Relaxed structures: P42/mnm IrO2(110) on Pnma SrIn2O4(001)

3 cells of IrO2(110) on 2 of SrIn2O4(001), with [1-10] along [010]; the film is strained by +3.7% and +3.6% in the plane and −1.4% along its normal. The learned potential PET-MAD placed the film on the substrate, for up to three pairs of terminations. DFT then relaxed up to 6 Å on each side of the interface, with the rest of the substrate held and the rest of the film rigid, and the same atoms of each slab alone.

The strained slab of P42/mnm IrO2(110) alone (24 Ir and 48 O atoms), relaxed in r2SCAN+rVV10:
72
Lattice="6.5497 0 0 0 9.8291 0 0 0 25.6" pbc="T T F"
O 5.742 0.24 6.981
O 5.743 3.516 6.981
O 5.742 6.793 6.981
O 1.227 1.878 8.097
O 3.71 1.878 8.098
Ir 5.743 1.878 8.111
O 1.227 5.154 8.097
O 3.709 5.155 8.098
Ir 5.743 5.154 8.11
O 1.227 8.431 8.097
O 3.709 8.43 8.098
Ir 5.743 8.431 8.11
Ir 2.468 0.24 8.191
Ir 2.469 3.516 8.191
Ir 2.468 6.793 8.191
O 5.743 0.239 9.306
O 5.743 3.516 9.306
O 5.743 6.792 9.306
O 2.468 0.239 10.085
O 2.468 3.515 10.085
O 2.468 6.792 10.085
Ir 5.744 0.24 11.237
O 0.433 1.878 11.24
Ir 2.47 1.877 11.247
O 4.506 1.878 11.239
Ir 5.744 3.516 11.237
O 0.433 5.154 11.24
Ir 2.47 5.153 11.247
O 4.506 5.154 11.239
Ir 5.744 6.792 11.237
O 0.433 8.43 11.24
Ir 2.47 8.43 11.247
O 4.506 8.431 11.239
O 2.471 0.239 12.414
O 2.471 3.515 12.414
O 2.471 6.792 12.414
O 5.744 0.24 13.185
O 5.744 3.516 13.185
O 5.744 6.793 13.185
Ir 2.467 0.242 14.371
O 1.223 1.879 14.375
O 3.713 1.879 14.373
Ir 5.743 1.877 14.368
Ir 2.467 3.518 14.371
O 1.223 5.155 14.375
O 3.713 5.155 14.373
Ir 5.743 5.153 14.368
Ir 2.467 6.794 14.371
O 1.223 8.431 14.375
O 3.713 8.432 14.373
Ir 5.743 8.43 14.368
O 5.737 0.239 15.533
O 5.737 3.516 15.533
O 5.737 6.792 15.533
O 2.466 0.243 16.305
O 2.466 3.519 16.305
O 2.466 6.796 16.305
Ir 5.738 0.244 17.438
Ir 5.738 3.521 17.438
Ir 5.738 6.797 17.438
Ir 2.465 1.881 17.529
Ir 2.465 5.158 17.529
Ir 2.465 8.434 17.529
O 0.424 1.881 17.564
O 4.502 1.88 17.57
O 0.424 5.158 17.564
O 4.502 5.157 17.57
O 0.424 8.434 17.564
O 4.502 8.433 17.57
O 2.456 0.244 18.632
O 2.456 3.52 18.632
O 2.456 6.796 18.632
